Relaxed structures from a DFT study of interstitial H at the (101) twin boundary in MnP-type NiSi

They can include metastable forms and reference structures, such as a clean host or a free molecule. Learned potentials proposed many of the starting structures, and made any amorphous part.

A bicrystal and its third vector (HNi112Si112), relaxed in r2SCAN:
225
Lattice="6.6893 7.5588 -0.0021 -6.6893 7.5588 -0.002 -0.0002 -0.0071 26.6817" pbc="T T T"
Si -4.181 5.129 0.211
Si 2.509 5.127 0.208
Si -0.837 4.468 0.301
Ni -2.245 6.389 0.347
Ni 0.573 6.388 0.344
Ni 4.444 6.387 0.345
Si -0.837 12.025 0.298
Ni 0.571 13.947 0.344
Ni -2.636 4.14 1.703
Ni 0.962 4.139 1.699
Ni -2.636 11.698 1.698
Ni 0.963 11.698 1.7
Si 0.84 1.823 1.822
Ni -4.183 7.776 1.777
Ni 2.508 7.776 1.779
Si -2.514 9.38 1.819
Si 0.842 9.381 1.822
Si 4.175 9.381 1.823
Ni -0.835 7.818 1.907
Ni 5.853 7.818 1.909
Si -2.506 6.307 2.587
Si 0.832 6.305 2.584
Si 4.184 6.304 2.585
Si 0.832 13.863 2.585
Si -0.837 4.37 3.197
Si -0.836 11.928 3.193
Si 2.507 4.403 3.315
Si 2.508 11.963 3.316
Si -4.183 8.863 3.828
Si 2.51 8.862 3.831
Si -0.839 1.302 3.889
Si -0.835 8.862 3.884
Ni -2.504 2.866 4.032
Ni 0.828 2.866 4.027
Ni -2.504 10.425 4.024
Ni 0.832 10.425 4.028
Ni -4.183 6.611 4.135
Ni -0.835 6.576 4.141
Ni 2.507 6.61 4.133
Ni -0.836 14.133 4.137
Ni -0.837 4.364 5.504
Ni 2.507 4.364 5.541
Ni -5.853 8.213 5.456
Ni -2.514 8.212 5.452
Ni 0.845 8.214 5.458
Ni 4.175 8.211 5.459
Ni -0.836 11.924 5.499
Ni 2.509 11.921 5.543
Si -2.508 5.946 5.682
Si 4.181 5.947 5.682
Si 0.834 5.952 5.693
Si 0.834 13.511 5.693
Si -2.506 2.854 6.301
Si 0.828 2.859 6.297
Si -2.506 10.414 6.291
Si 0.837 10.418 6.298
Si -4.186 8.487 7.023
Si -0.832 8.481 7.019
Si 2.507 8.487 7.039
Si 5.854 8.48 7.035
Si -0.837 5.388 7.637
Si 2.504 5.398 7.647
Si -0.832 12.95 7.633
Si -4.18 5.394 7.65
Ni -5.851 6.978 7.825
Ni -2.509 6.978 7.786
Ni 0.834 6.978 7.823
Ni 4.18 6.978 7.795
Ni -0.841 3.128 7.875
Ni 2.508 3.132 7.864
Ni -0.837 10.688 7.859
Ni 2.513 10.69 7.876
Ni -2.507 4.733 9.204
Ni 0.832 4.766 9.19
Ni 4.182 4.75 9.185
Ni 0.837 12.325 9.19
Ni -4.185 8.471 9.287
Ni -0.833 8.471 9.287
Ni 2.5 8.481 9.308
Ni 5.861 8.48 9.308
Si 0.843 2.48 9.449
Si 0.828 10.039 9.449
Si -2.508 10.034 9.456
Si 4.181 10.038 9.502
Si -2.508 6.942 10.017
Si 4.181 6.955 10.03
Si -5.838 6.978 10.129
Si 0.819 6.978 10.126
Si 2.498 5.061 10.738
Si -0.826 12.621 10.736
Si -4.19 5.036 10.751
Si -0.827 5.038 10.751
Ni 0.851 3.532 11.422
Ni 0.818 11.092 11.422
Ni -2.508 11.15 11.446
Si -0.829 1.971 11.527
Ni -2.508 3.573 11.542
Si -4.155 9.522 11.509
Si -0.863 9.521 11.509
Si 2.5 9.532 11.526
Ni -4.052 7.203 11.637
Ni -0.965 7.203 11.637
Ni 2.597 7.215 11.627
Ni 5.764 7.215 11.627
Ni -0.576 4.935 12.996
Ni 2.321 4.946 12.991
Ni -0.65 12.506 12.989
Ni 2.247 12.495 12.994
Si -2.509 6.168 13.124
Si 4.18 6.398 13.145
Si -5.838 6.873 13.059
Si 0.821 6.873 13.056
Si 4.179 10.079 13.543
Si -2.51 10.445 13.522
Si 0.849 3.041 13.606
Si 0.823 10.602 13.607
Ni -0.632 1.155 13.695
Ni 2.3 8.715 13.693
Ni -4.311 8.756 13.703
Ni -0.704 8.756 13.702
H -2.51 8.392 13.909
Ni -0.934 3.408 15.048
Ni 2.605 10.967 15.047
Ni 2.58 3.437 15.078
Ni -2.508 7.308 15.147
Ni -0.91 10.996 15.075
Si -4.186 5.716 15.172
Si -0.834 5.714 15.173
Si 2.502 5.751 15.164
Ni 0.811 7.313 15.249
Ni 4.181 7.342 15.179
Si -0.832 13.308 15.163
Ni -5.833 7.313 15.251
Si -0.829 1.25 15.939
Si 2.5 8.807 15.936
Si -4.193 8.826 15.956
Si -0.825 8.828 15.956
Si 0.818 3.182 16.572
Si 0.852 10.74 16.572
Si -2.509 3.153 16.653
Si -2.509 10.715 16.652
Si -2.509 6.245 17.2
Si 4.181 6.244 17.194
Si 0.83 6.25 17.23
Si 0.84 13.809 17.23
Ni -0.835 4.682 17.386
Ni 2.5 4.687 17.379
Ni -0.828 12.245 17.377
Ni 2.506 12.242 17.384
Ni 0.829 0.971 17.499
Ni -2.508 8.504 17.48
Ni 0.839 8.53 17.498
Ni 4.182 8.505 17.486
Ni -4.178 6.9 18.814
Ni -0.841 6.897 18.817
Ni 2.511 6.896 18.808
Ni 5.849 6.893 18.812
Ni -2.509 3.185 18.891
Ni 0.831 3.185 18.864
Ni -2.51 10.745 18.887
Ni 0.841 10.744 18.864
Si -4.183 9.164 19.031
Si -0.835 9.158 19.043
Si 2.511 9.16 19.037
Si -0.839 1.595 19.051
Si 2.505 4.694 19.647
Si -0.834 12.246 19.649
Si -0.835 4.69 19.657
Si 2.506 12.255 19.651
Si -5.858 6.626 20.385
Si -2.506 6.622 20.389
Si 0.833 6.625 20.383
Si 4.183 6.62 20.384
Si 0.831 2.158 20.993
Si -2.508 9.714 20.996
Si 0.836 9.718 20.992
Si 4.18 9.713 21
Ni -4.182 8.13 21.137
Ni 2.508 8.128 21.141
Ni -2.515 4.419 21.228
Ni 0.84 4.421 21.223
Ni -0.837 8.131 21.177
Ni 5.851 8.13 21.182
Ni -2.514 11.978 21.223
Ni 0.84 11.98 21.223
Ni -0.838 2.782 22.546
Ni -0.836 10.341 22.54
Ni -4.183 10.376 22.546
Ni 2.508 10.377 22.55
Ni -5.86 6.633 22.656
Ni -2.504 6.633 22.657
Ni 0.83 6.632 22.653
Ni 4.185 6.632 22.654
Si -0.837 5.069 22.798
Si -0.838 12.628 22.793
Si -4.182 5.07 22.854
Si 2.508 5.069 22.851
Si -4.182 8.169 23.365
Si 2.508 8.17 23.367
Si -0.836 8.136 23.484
Si 5.851 8.135 23.487
Si 0.831 2.512 24.097
Si -2.506 10.071 24.095
Si 0.832 10.071 24.097
Si 4.183 10.072 24.099
Ni -0.836 4.025 24.775
Ni -0.836 11.584 24.771
Ni 2.507 3.983 24.902
Si -2.514 5.587 24.863
Si 0.841 5.589 24.859
Si 4.175 5.587 24.859
Ni 2.506 11.543 24.903
Si 0.84 13.148 24.859
Ni -5.728 7.906 24.979
Ni -2.636 7.905 24.979
Ni 0.962 7.905 24.981
Ni 4.052 7.905 24.982
Ni -2.246 2.595 26.34
Ni 0.572 2.595 26.337
Ni -2.246 10.153 26.334
Ni 0.572 10.154 26.337
Si -0.837 8.233 26.381
Si 5.852 8.232 26.383
Si -4.181 8.893 26.471
Si 2.508 8.894 26.474

A bicrystal and its third vector (HNi56Si56), relaxed in r2SCAN:
113
Lattice="6.6893 0 -0.0001 0 7.5588 -0.0029 -0.0005 -0.0102 26.7026" pbc="T T T"
Si 2.509 5.126 0.211
Si 5.853 4.468 0.301
Ni 0.575 6.389 0.346
Ni 4.442 6.389 0.347
Ni 0.962 4.138 1.703
Ni 4.055 4.138 1.703
Ni 2.508 0.215 1.781
Si 0.841 1.821 1.823
Si 4.176 1.82 1.823
Ni 5.854 0.258 1.911
Si 0.832 6.303 2.586
Si 4.184 6.303 2.587
Si 5.854 4.368 3.197
Si 2.508 4.402 3.318
Si 2.508 1.302 3.83
Si 5.853 1.301 3.888
Ni 0.831 2.863 4.031
Ni 4.186 2.863 4.031
Ni 2.507 6.609 4.135
Ni 5.854 6.573 4.142
Ni 0.842 0.653 5.462
Ni 4.175 0.65 5.461
Ni 2.508 4.361 5.545
Ni 5.854 4.363 5.504
Si 4.182 5.944 5.684
Si 0.835 5.951 5.696
Si 0.833 2.857 6.3
Si 4.184 2.854 6.299
Si 2.506 0.924 7.036
Si 5.856 0.918 7.032
Si 5.855 5.386 7.64
Si 2.507 5.393 7.652
Ni 0.836 6.974 7.827
Ni 4.181 6.974 7.797
Ni 2.51 3.128 7.873
Ni 5.851 3.125 7.869
Ni 4.182 4.744 9.198
Ni 0.835 4.76 9.194
Ni 2.503 0.913 9.302
Ni 5.859 0.912 9.301
Si 0.836 2.476 9.458
Si 4.182 2.472 9.475
Si 4.182 6.951 10.033
Si 0.836 6.979 10.131
Si 2.493 5.051 10.748
Si 5.869 5.053 10.748
Ni 0.835 3.529 11.43
Si 2.523 1.967 11.53
Si 5.838 1.964 11.529
Ni 4.183 3.588 11.468
Ni 2.61 7.207 11.641
Ni 5.752 7.207 11.642
Ni 2.305 4.922 13.002
Ni 6.057 4.922 13.002
Si 4.18 6.267 13.135
Si 0.837 6.869 13.078
Si 4.179 2.884 13.547
Si 0.836 2.997 13.598
Ni 2.395 1.183 13.719
Ni 5.965 1.182 13.719
H 4.18 0.799 13.932
Ni 2.56 3.419 15.09
Ni 5.8 3.418 15.089
Si 2.492 5.723 15.181
Si 5.869 5.721 15.182
Ni 4.182 7.305 15.182
Ni 0.834 7.316 15.262
Si 2.492 1.256 15.975
Si 5.869 1.257 15.976
Si 0.835 3.175 16.612
Si 4.181 3.148 16.658
Si 0.835 6.241 17.248
Si 4.181 6.236 17.218
Ni 2.507 4.678 17.401
Ni 5.853 4.677 17.402
Ni 4.181 0.938 17.498
Ni 0.835 0.958 17.525
Ni 2.511 6.889 18.831
Ni 5.849 6.886 18.834
Ni 0.836 3.177 18.891
Ni 4.181 3.177 18.905
Si 2.511 1.595 19.057
Si 5.85 1.588 19.068
Si 2.507 4.685 19.67
Si 5.854 4.68 19.674
Si 0.832 6.617 20.405
Si 4.183 6.614 20.408
Si 0.835 2.15 21.018
Si 4.181 2.148 21.019
Ni 2.508 0.562 21.162
Ni 5.852 0.564 21.202
Ni 0.841 4.413 21.245
Ni 4.175 4.413 21.247
Ni 2.508 2.81 22.572
Ni 5.852 2.775 22.565
Ni 0.83 6.624 22.675
Ni 4.186 6.624 22.677
Si 5.853 5.061 22.82
Si 2.507 5.062 22.876
Si 2.508 0.603 23.39
Si 5.852 0.57 23.51
Si 0.832 2.504 24.12
Si 4.183 2.505 24.122
Ni 5.854 4.017 24.796
Ni 2.506 3.976 24.926
Si 0.84 5.582 24.883
Si 4.176 5.58 24.885
Ni 0.961 0.34 25.004
Ni 4.054 0.339 25.004
Si 5.852 0.669 26.407
Ni 0.575 2.59 26.36
Ni 4.441 2.589 26.36
Si 2.508 1.326 26.496
